Relaxed structures: P-6m2 MoC(10-10) on P6/mmm TiB2(10-11)

3 cells of MoC(10-10) on 2 of TiB2(10-11), with [1-210] along [1-210]; the film is strained by +4.0% and −1.9% in the plane and −0.7% along its normal. The learned potential PET-MAD placed the film on the substrate, for up to three pairs of terminations. DFT then relaxed up to 6 Å on each side of the interface, with the rest of the substrate held and the rest of the film rigid, and the same atoms of each slab alone.

The interface (24 B, 15 C, 15 Mo and 12 Ti atoms), relaxed in r2SCAN+rVV10:
66
Lattice="3.0264 0 0 0 8.302 0 0 0 35.84" pbc="T T F"
B 0.002 1.766 6.516
B 1.515 5.918 6.516
Ti 1.514 0.076 6.819
Ti 0.001 4.227 6.819
B 1.515 2.393 6.979
B 0.002 6.544 6.979
B 1.514 3.48 8.457
B 0.001 7.631 8.457
Ti 0 1.687 8.822
Ti 1.514 5.838 8.822
B 3.026 4.04 9.128
B 1.513 8.191 9.128
B 1.513 0.982 10.501
B 0 5.133 10.501
Ti 1.513 3.337 10.824
Ti 0 7.488 10.824
B 0 1.538 11.163
B 1.513 5.689 11.163
B 0 2.641 12.518
B 1.513 6.792 12.518
Ti 1.513 0.842 12.852
Ti 3.023 4.995 12.858
B 1.511 3.199 13.199
B 3.025 7.345 13.191
B 3.023 0.157 14.529
B 1.498 4.31 14.547
Ti 0.008 2.503 14.933
Ti 1.486 6.655 14.928
B 1.513 0.692 15.208
B 3.005 4.855 15.244
B 1.575 1.803 16.549
B 2.968 6.009 16.543
Ti 1.467 4.13 16.884
Ti 2.989 8.273 16.852
B 0.103 2.302 17.343
B 1.429 6.447 17.452
C 1.375 7.92 18.509
C 1.192 2.457 18.652
C 1.342 5.249 18.679
Mo 2.811 1.052 19.415
Mo 2.803 3.84 19.415
Mo 2.842 6.599 19.46
C 2.795 2.45 21.094
C 2.816 5.209 21.103
C 2.821 7.977 21.087
Mo 1.293 1.062 21.888
Mo 1.298 3.829 21.899
Mo 1.305 6.598 21.904
C 1.298 2.445 23.571
C 1.298 5.213 23.571
C 1.298 7.98 23.571
Mo 2.81 1.066 24.395
Mo 2.81 3.834 24.395
Mo 2.81 6.601 24.395
C 2.809 2.447 26.07
C 2.809 5.215 26.07
C 2.809 7.982 26.07
Mo 1.297 1.069 26.901
Mo 1.297 3.836 26.901
Mo 1.297 6.603 26.901
C 1.293 2.446 28.625
C 1.293 5.214 28.625
C 1.293 7.981 28.625
Mo 2.807 1.066 29.297
Mo 2.807 3.833 29.297
Mo 2.807 6.601 29.297

The strained slab of P-6m2 MoC(10-10) alone (15 C and 15 Mo atoms), relaxed in r2SCAN+rVV10:
30
Lattice="3.0264 0 0 0 8.302 0 0 0 24" pbc="T T F"
C 1.214 2.514 6.757
C 1.214 5.281 6.757
C 1.214 8.048 6.757
Mo 2.728 1.13 7.317
Mo 2.728 3.897 7.317
Mo 2.728 6.665 7.317
C 2.728 2.514 9.024
C 2.728 5.281 9.024
C 2.728 8.048 9.024
Mo 1.215 1.13 9.817
Mo 1.215 3.897 9.817
Mo 1.215 6.665 9.817
C 1.215 2.512 11.485
C 1.215 5.279 11.485
C 1.215 8.047 11.485
Mo 2.727 1.133 12.309
Mo 2.727 3.901 12.309
Mo 2.727 6.668 12.309
C 2.726 2.514 13.984
C 2.726 5.282 13.984
C 2.726 8.049 13.984
Mo 1.214 1.135 14.815
Mo 1.214 3.903 14.815
Mo 1.214 6.67 14.815
C 1.21 2.514 16.539
C 1.21 5.281 16.539
C 1.21 8.048 16.539
Mo 2.724 1.133 17.211
Mo 2.724 3.9 17.211
Mo 2.724 6.668 17.211
